Relaxed structures from a DFT study of the aqueous cleavage of the Si-O bond of SiF3-OPO(OH)2 (a cluster model of phosphosilicate glass) by F⁻; 3 further explicit waters

They can include metastable forms and fragments. Learned potentials proposed many of the starting structures.

The reactants' complex (4 F, 8 H, 7 O, 1 P and 1 Si atoms, charge -1, singlet), relaxed in B3LYP-D4 in a continuum of water:
21
pbc="F F F"
O -0.117 -2.24 0.529
P 1.022 -1.304 0.312
O 2.338 -1.639 0.956
O 1.292 -0.981 -1.206
O 0.535 0.137 0.915
Si 0.75 1.707 0.832
F 0.723 2.289 -0.639
F -0.335 2.465 1.696
F 2.16 2.121 1.433
F 4.445 -0.479 0.592
O -2.547 -1.18 1.08
O -2.099 1.025 -0.459
O -0.804 -0.187 -2.49
H 3.568 -0.944 0.728
H 0.474 -0.69 -1.745
H -2.576 -0.993 2.031
H -1.664 -1.603 0.928
H -2.943 1.444 -0.682
H -2.332 0.268 0.138
H -1.322 0.304 -1.795
H -0.567 0.479 -3.154

The products' complex (4 F, 8 H, 7 O, 1 P and 1 Si atoms, charge -1, singlet), relaxed in B3LYP-D4 in a continuum of water:
21
pbc="F F F"
O -2.319 2.538 -2.005
P -1.492 1.484 -1.38
O -1.919 1.213 0.114
O -1.637 0.121 -2.153
O 0.034 1.869 -1.361
Si 0.853 -0.474 2.254
F 1.839 -1.145 1.12
F -0.422 -1.429 1.663
F 0.752 -1.244 3.685
F 2.139 0.449 2.821
O 1.828 -0.002 -1.464
O -0.892 -2.05 -0.956
O -0.048 0.883 1.903
H -1.184 1.052 0.785
H 0.71 1.11 -1.379
H 1.561 -0.671 -2.114
H 1.891 -0.485 -0.619
H -1.321 -0.72 -1.672
H -0.054 -2.374 -1.322
H -0.699 -1.854 -0.015
H 0.383 1.73 2.097

An intermediate (4 F, 8 H, 7 O, 1 P and 1 Si atoms, charge -1, singlet), relaxed in B3LYP-D4 in a continuum of water:
21
pbc="F F F"
O 1.954 -0.798 -1.646
P 1.281 0.316 -0.924
O 2.363 1.289 -0.328
O 0.383 1.187 -1.909
O 0.371 -0.136 0.23
Si -1.279 -0.099 0.859
F -0.794 -1.113 2.103
F -1.764 0.876 -0.466
F -2.879 -0.205 1.349
F -0.981 1.287 1.785
O 0.342 -2.975 -1.201
O 1.229 2.866 1.415
O -1.618 -1.602 -0.227
H 1.976 1.962 0.327
H -0.542 1.261 -1.57
H 0.762 -3.554 -0.546
H 1.014 -2.275 -1.401
H 0.401 2.366 1.588
H 0.942 3.713 1.041
H -0.84 -2.174 -0.564
H -2.322 -2.193 0.086

An intermediate (4 F, 8 H, 7 O, 1 P and 1 Si atoms, charge -1, singlet), relaxed in B3LYP-D4 in a continuum of water:
21
pbc="F F F"
O 2.4 0.736 0.39
P 1.708 -0.534 0.989
O 0.748 -0.104 2.153
O 2.7 -1.526 1.449
O 0.765 -1.019 -0.185
Si -0.504 -2.057 -0.445
F -0.307 -3.198 -1.581
F -1.919 -1.749 0.285
F -0.075 -3.122 0.759
F -1.452 1.282 -1.082
O -1.111 -0.965 -1.782
O 0.965 2.337 -1.018
O -1.262 1.378 1.551
H -0.048 0.496 1.907
H -2.068 1.015 1.947
H -0.584 -0.964 -2.598
H 0.038 1.986 -1.074
H 1.81 1.384 -0.145
H 0.885 3.209 -0.6
H -1.283 0.078 -1.49
H -1.406 1.34 0.57

An intermediate (4 F, 8 H, 7 O, 1 P and 1 Si atoms, charge -1, singlet), relaxed in B3LYP-D4 in a continuum of water:
21
pbc="F F F"
O 0.246 -1.821 -1.545
P 1.04 -1.853 -0.183
O 0.004 -2.155 0.962
O 2.119 -2.862 -0.187
O 1.558 -0.392 0.002
Si 1.471 0.996 0.944
F 2.864 1.827 1.131
F 1.166 1.904 -0.472
F 1.801 0.136 2.361
F -2.394 -1.311 0.764
O -0.557 0.628 -2.143
O -2.138 0.906 0.029
O 0.006 1.531 1.547
H -0.936 -1.803 0.862
H -1.405 1.257 0.605
H -0.09 -0.916 -1.828
H 0.149 1.196 -1.763
H -2.302 -0.243 0.404
H -1.727 0.847 -0.873
H -0.681 0.91 -3.063
H -0.19 1.219 2.444

An intermediate (4 F, 8 H, 7 O, 1 P and 1 Si atoms, charge -1, singlet), relaxed in B3LYP-D4 in a continuum of water:
21
pbc="F F F"
O 1.838 -0.979 -1.531
P 1.237 0.233 -0.789
O 2.45 1.078 -0.319
O 0.386 1.092 -1.794
O 0.369 -0.186 0.374
Si -1.371 -0.094 0.944
F -0.901 -0.931 2.333
F -1.764 0.881 -0.461
F -2.969 0.03 1.467
F -0.959 1.387 1.728
O 0.066 -2.763 -1.554
O 1.483 2.619 1.492
O -1.664 -1.558 0.042
H 2.159 1.77 0.39
H -0.558 1.158 -1.471
H 1.149 -1.78 -1.589
H 0.362 -3.578 -1.119
H 0.586 2.233 1.624
H 1.331 3.533 1.205
H -0.628 -2.363 -0.943
H -2.601 -1.783 -0.028
